Relaxed surfaces of PNIn2 (I-42d)

Miller indices refer to the conventional cell with roughly a = 5.4 Å, c = 10.5 Å. A slab's termination, or an adsorbate's site, needn't be the most stable one. Unless it was free, the lattice is the bulk crystal's, which may come from another functional.

A (110) slab (12 In, 6 N and 6 P atoms), relaxed in r2SCAN:
24
Lattice="6.6079 0 0 -2.0743 6.2739 0 0 0 24.4372" pbc="T T F"
P 2.369 3.019 7.024
N 6.527 0.063 7.494
In 2.598 5.428 7.575
In 0.133 2.112 7.796
In -1.111 5.349 9.082
N 5.527 3.177 9.253
P 3.233 0.06 9.406
In 3.393 2.595 9.387
In 0.103 2.571 11.047
N 2.218 3.18 11.181
P 6.565 0.034 11.26
In 2.158 5.348 11.543
In 3.195 2.211 12.894
P 5.528 3.171 13.177
N 3.256 0.043 13.256
In -0.934 5.708 13.39
P 2.196 3.197 15.032
In 2.355 5.732 15.05
N 6.564 0.04 15.184
In -0.073 2.212 15.355
In -0.905 5.249 16.641
In 3.635 2.291 16.862
N 5.489 3.2 16.943
P 1.332 6.156 17.413

A (102) slab (24 In, 12 N and 12 P atoms), relaxed in r2SCAN:
48
Lattice="5.4734 0 0 0 15.3158 0 0 0 24.3271" pbc="T T F"
P 0.004 11.373 6.993
P 0.124 15.205 6.97
In 4.498 2.069 7.482
N 0.007 3.885 7.507
N 5.396 7.689 7.553
In 4.649 5.768 7.674
In 4.102 13.359 7.715
In 4.257 9.399 7.902
In 1.509 11.424 9.114
P 2.679 1.804 9.201
In 1.332 7.849 9.171
In 1.122 3.785 9.346
P 2.677 5.737 9.263
N 2.653 9.569 9.343
N 2.645 13.311 9.293
In 1.255 15.021 9.313
In 4.341 1.824 11.147
P 5.393 11.413 11.131
In 3.973 13.52 11.062
N 5.392 15.201 11.096
N 5.428 3.735 11.229
P 5.402 7.612 11.299
In 3.71 9.523 11.31
In 4.066 5.456 11.4
In 1.329 3.909 12.927
P 2.666 1.753 13.028
In 0.973 15.157 13.017
N 2.691 5.63 13.098
In 1.604 7.541 13.18
N 2.655 9.48 13.231
P 2.656 13.268 13.196
In 1.236 11.161 13.265
In 3.859 5.58 14.981
In 3.991 9.659 15.014
N 5.382 11.37 15.034
N 5.39 15.111 14.984
P 5.414 3.628 15.064
P 5.416 7.561 15.126
In 4.069 1.516 15.156
In 4.246 13.256 15.213
In 1.52 15.282 16.425
In 1.365 11.321 16.612
In 1.912 3.597 16.653
N 2.659 1.676 16.774
N 2.744 5.48 16.82
In 1.761 7.296 16.845
P 2.741 13.308 17.334
P 2.861 9.475 17.357

A (100) slab (16 In, 8 N and 8 P atoms), relaxed in r2SCAN:
32
Lattice="5.4734 0 0 0 10.7118 0 0 0 25.2867" pbc="T T F"
P 0.924 9.896 7.016
N 2.023 8.795 7.558
In 4.972 4.31 8.403
In 3.928 9.669 8.43
In 1.408 6.971 8.522
In 1.056 1.045 8.886
P 2.742 5.22 9.743
N 2.735 0.09 9.936
N 5.464 2.674 9.884
P 5.242 8.075 10.023
In 4.029 1.438 11.001
In 1.666 9.37 11.223
In 1.055 4.026 11.292
In 3.942 6.586 11.575
N 5.395 5.362 12.65
N 2.658 8.028 12.637
P 5.43 10.681 12.588
P 2.694 2.709 12.699
In 1.205 6.804 13.711
In 3.792 9.364 13.995
In 4.402 4.02 14.063
In 1.292 1.24 14.286
P 2.505 5.315 15.264
N 2.727 0.004 15.403
N 5.471 2.588 15.351
P 0.006 8.169 15.544
In 3.792 1.633 16.401
In 4.145 6.419 16.765
In 1.192 3.721 16.857
In 2.236 9.079 16.883
N 4.76 4.594 17.729
P 3.661 3.494 18.271

A (101) slab (24 In, 12 N and 12 P atoms), relaxed in r2SCAN:
48
Lattice="5.4734 0 0 0 12.0292 0 0 0 28.9619" pbc="T T F"
P 3.427 1.339 7.363
P 5.407 8.627 7.459
In 4.086 10.818 7.745
In 4.266 6.681 8.765
N 5.296 4.858 8.947
In 1.639 0.632 9.019
In 4.446 2.906 9.292
N 2.642 10.763 9.322
In 1.506 8.945 9.526
N 2.616 7.147 10.112
N 0.01 1.169 10.293
In 1.299 5.383 10.418
In 4.126 11.508 10.827
P 2.718 3.435 11.215
P 5.422 9.473 11.488
In 3.689 7.696 11.998
In 1.021 1.808 12.152
P 5.41 5.877 12.547
P 2.65 11.984 12.788
In 4.008 3.947 13.406
In 1.311 9.967 13.564
N 2.672 8.271 13.848
N 5.384 2.323 13.956
In 1.585 6.44 14.376
In 4.322 0.502 14.585
N 2.647 4.619 15.006
N 5.408 10.7 15.114
In 4.048 9.005 15.398
In 1.271 2.996 15.556
P 5.386 6.988 16.174
P 2.673 1.065 16.415
In 3.758 5.135 16.81
In 0.952 11.276 16.964
P 2.685 9.499 17.474
P 5.455 3.507 17.747
In 1.39 7.463 18.135
In 4.036 1.559 18.543
N 2.746 5.773 18.669
N 5.352 11.824 18.85
In 4.243 10.027 19.436
N 5.379 8.209 19.64
In 1.709 4.036 19.67
In 4.376 6.311 19.943
N 2.559 2.085 20.015
In 1.529 0.262 20.196
In 1.35 8.153 21.217
P 2.67 10.344 21.502
P 0.69 5.604 21.599

A (211) slab (20 In, 10 N and 10 P atoms), relaxed in r2SCAN with the first 16 atoms held:
40
Lattice="6.6079 0 0 -0.1925 10.1756 0 0 0 25.7131" pbc="T T F"
P 4.341 1.429 10.749
In 3.036 5.869 10.711
In 1.999 2.393 10.918
N 3.111 7.968 11.346
In 1.016 8.615 11.384
N 2.074 4.33 11.943
In -0.021 4.817 12.371
P 1.037 0.693 12.539
In 5.303 1.496 13.097
P 6.415 7.232 13.136
In 4.073 8.195 13.304
N 5.378 3.594 13.732
In 3.283 4.242 13.771
N 4.149 10.133 14.329
In 2.246 0.444 14.757
P 3.111 6.496 14.925
P 3.691 0.438 7.318
N 3.968 2.062 7.54
In 2.345 3.416 7.92
P 2.397 5.933 8.081
In 1.195 10.167 8.471
In 0.137 6.697 8.833
N 0.977 2.13 8.926
In 5.529 2.691 8.995
N -0.151 8.729 9.451
In 4.203 9.232 9.746
P 5.376 5.007 10.065
P 2.098 2.857 15.482
In 0.782 7.359 15.489
In 6.239 3.653 15.684
N 0.86 9.404 16.146
In 5.342 10.058 16.332
N 6.346 5.737 16.64
In 4.291 6.315 17.284
P 5.772 2.148 17.611
In 3.335 2.69 17.813
In 1.277 5.157 17.861
In 2.139 10.062 17.897
P 4.287 8.647 18.222
N 3.155 4.778 18.404
